Relaxed structures: Fm-3m Rh(100) on Fm-3m LuS(100)

2 cells of Rh(100) on 1 of LuS(100), with [010] along [011]; the film is strained by −0.5% and −0.5% in the plane and +0.5% along its normal. The learned potential PET-MAD placed the film on the substrate, for up to three pairs of terminations. DFT then relaxed up to 6 Å on each side of the interface, with the rest of the substrate held and the rest of the film rigid, and the same atoms of each slab alone.

The interface (Lu5Rh14S5), relaxed in r2SCAN+rVV10:
24
Lattice="3.7756 0 0 0 3.7756 0 0 0 38.4" pbc="T T F"
S 1.89 1.886 6.64
Lu 0.002 3.773 6.96
S 0 0.001 9.524
Lu 1.888 1.888 9.463
Lu 0 0 12.159
S 1.888 1.888 12.159
Lu 1.886 1.884 14.84
S 3.774 3.771 14.847
S 1.882 1.875 17.419
Lu 3.769 3.761 18.38
Rh 3.766 1.866 20.546
Rh 1.878 3.754 20.546
Rh 1.878 1.866 22.382
Rh 3.766 3.754 22.431
Rh 3.766 1.866 24.309
Rh 1.878 3.753 24.309
Rh 1.878 1.866 26.21
Rh 3.766 3.753 26.21
Rh 3.765 1.866 28.112
Rh 1.877 3.754 28.112
Rh 1.877 1.864 30.012
Rh 3.765 3.752 30.012
Rh 3.768 1.865 31.833
Rh 1.88 3.753 31.833

The strained slab of Fm-3m Rh(100) alone (Rh14), relaxed in r2SCAN+rVV10:
14
Lattice="3.7756 0 0 0 3.7756 0 0 0 25.6" pbc="T T F"
Rh 3.767 1.866 7.164
Rh 1.878 3.754 7.164
Rh 1.878 1.866 8.998
Rh 3.766 3.754 8.998
Rh 3.766 1.867 10.904
Rh 1.878 3.754 10.904
Rh 1.878 1.867 12.8
Rh 3.766 3.754 12.8
Rh 3.766 1.867 14.701
Rh 1.878 3.755 14.701
Rh 1.878 1.865 16.601
Rh 3.766 3.753 16.601
Rh 3.768 1.866 18.422
Rh 1.88 3.754 18.422
